Relaxed structures: P63/mmc Cd(0001) on Fm-3m Na2O(111)

7 cells of Cd(0001) on 4 of Na2O(111), with [1-540] along [10-1]; the film is strained by −2.1% and −2.1% in the plane and +4.7% along its normal. The learned potential PET-MAD placed the film on the substrate, for up to three pairs of terminations. DFT then relaxed up to 6 Å on each side of the interface, with the rest of the substrate held and the rest of the film rigid, and the same atoms of each slab alone.

The interface (Cd35Na48O24), relaxed in r2SCAN+rVV10:
107
Lattice="7.723 0 0 -3.8615 6.6883 0 0 0 46.08" pbc="T T F"
Na -1.925 3.339 7.138
Na 1.936 3.339 7.138
Na -3.856 6.683 7.138
Na 0.006 6.683 7.138
O 1.936 1.113 7.961
O 5.797 1.113 7.961
O 0.005 4.457 7.961
O 3.867 4.457 7.961
Na 0.006 2.228 8.767
Na 3.868 2.228 8.767
Na -1.925 5.572 8.767
Na 1.937 5.572 8.767
Na 1.931 1.112 10.344
Na 5.792 1.112 10.344
Na 0 4.456 10.344
Na 3.861 4.456 10.344
O 0.003 2.228 11.123
O 3.865 2.228 11.123
O -1.928 5.572 11.123
O 1.934 5.572 11.123
Na 0 0 11.911
Na 3.862 0 11.911
Na -1.931 3.344 11.911
Na 1.931 3.344 11.911
Na 0 2.229 13.488
Na 3.861 2.229 13.488
Na -1.931 5.574 13.488
Na 1.931 5.574 13.488
O 0 0 14.276
O 3.862 0 14.276
O -1.931 3.344 14.276
O 1.931 3.344 14.276
Na 1.931 1.115 15.064
Na 5.792 1.115 15.064
Na 0 4.459 15.064
Na 3.862 4.459 15.064
Na 0 0 16.641
Na 3.862 0 16.641
Na -1.931 3.344 16.641
Na 1.931 3.344 16.641
O 1.931 1.115 17.429
O 5.792 1.115 17.429
O 0 4.459 17.429
O 3.862 4.459 17.429
Na 0 2.229 18.217
Na 3.861 2.229 18.217
Na -1.931 5.574 18.217
Na 1.931 5.574 18.217
Na 1.927 1.104 19.796
Na 5.789 1.114 19.805
Na -0.012 4.463 19.796
Na 3.867 4.463 19.796
O -1.935 5.573 20.539
O 0.015 2.239 20.609
O 3.838 2.24 20.608
O 1.926 5.55 20.608
Na 3.882 0.015 21.37
Na 7.691 0.014 21.37
Na 1.925 3.342 21.351
Na 5.788 3.312 21.37
Na -1.94 5.569 22.825
Na 0.004 2.233 23.066
Na 3.845 2.238 23.064
Na 1.922 5.556 23.061
O -1.939 3.362 23.674
O -3.853 6.674 23.67
O -0.023 6.678 23.669
O 1.917 3.339 24.15
Na 1.931 0.886 24.618
Na 5.785 1.109 24.604
Na -0.208 4.567 24.626
Na 4.039 4.575 24.635
Cd 1.893 3.319 26.425
Cd 4.05 1.417 27.459
Cd -0.832 2.375 27.469
Cd 2.418 6.128 27.479
Cd 1.323 0.474 27.645
Cd 4.601 4.238 27.674
Cd -0.305 5.199 27.671
Cd -0.335 0.767 30.282
Cd 2.429 1.728 30.315
Cd 5.182 2.66 30.302
Cd 0.232 3.616 30.34
Cd 2.966 4.577 30.329
Cd 0.783 6.493 30.29
Cd -1.984 5.54 30.407
Cd 1.313 0.434 33.125
Cd 4.072 1.39 33.125
Cd -0.893 2.345 33.125
Cd 1.865 3.301 33.125
Cd 4.623 4.256 33.125
Cd -0.342 5.212 33.125
Cd 2.416 6.167 33.125
Cd -0.341 0.752 36.009
Cd 2.417 1.707 36.009
Cd 5.175 2.663 36.009
Cd 0.21 3.618 36.009
Cd 2.969 4.574 36.009
Cd -1.996 5.529 36.009
Cd 0.762 6.484 36.009
Cd 1.313 0.434 38.915
Cd 4.071 1.389 38.915
Cd -0.893 2.345 38.915
Cd 1.865 3.3 38.915
Cd 4.623 4.256 38.915
Cd -0.342 5.211 38.915
Cd 2.416 6.167 38.915

The strained slab of P63/mmc Cd(0001) alone (Cd35), relaxed in r2SCAN+rVV10:
35
Lattice="7.723 0 0 -3.8615 6.6883 0 0 0 25.6" pbc="T T F"
Cd 1.296 0.436 7.008
Cd 4.054 1.392 7.03
Cd 1.848 3.302 7.039
Cd -0.358 5.213 7.018
Cd 2.4 6.171 7.036
Cd -0.91 2.348 7.065
Cd 4.606 4.258 7.051
Cd 2.4 1.711 9.934
Cd 5.153 2.669 9.937
Cd 2.945 4.579 9.928
Cd -2.017 5.535 9.925
Cd 0.744 6.489 9.929
Cd -0.359 0.753 9.957
Cd 0.194 3.621 9.959
Cd 1.298 0.434 12.802
Cd 4.056 1.389 12.802
Cd -0.909 2.345 12.802
Cd 1.849 3.3 12.802
Cd 4.608 4.256 12.802
Cd -0.357 5.211 12.802
Cd 2.401 6.167 12.802
Cd -0.357 0.751 15.687
Cd 2.401 1.707 15.687
Cd 5.16 2.662 15.687
Cd 0.195 3.618 15.687
Cd 2.953 4.573 15.687
Cd -2.012 5.528 15.687
Cd 0.746 6.484 15.687
Cd 1.297 0.433 18.592
Cd 4.056 1.389 18.592
Cd -0.909 2.344 18.592
Cd 1.849 3.3 18.592
Cd 4.607 4.255 18.592
Cd -0.358 5.211 18.592
Cd 2.401 6.166 18.592
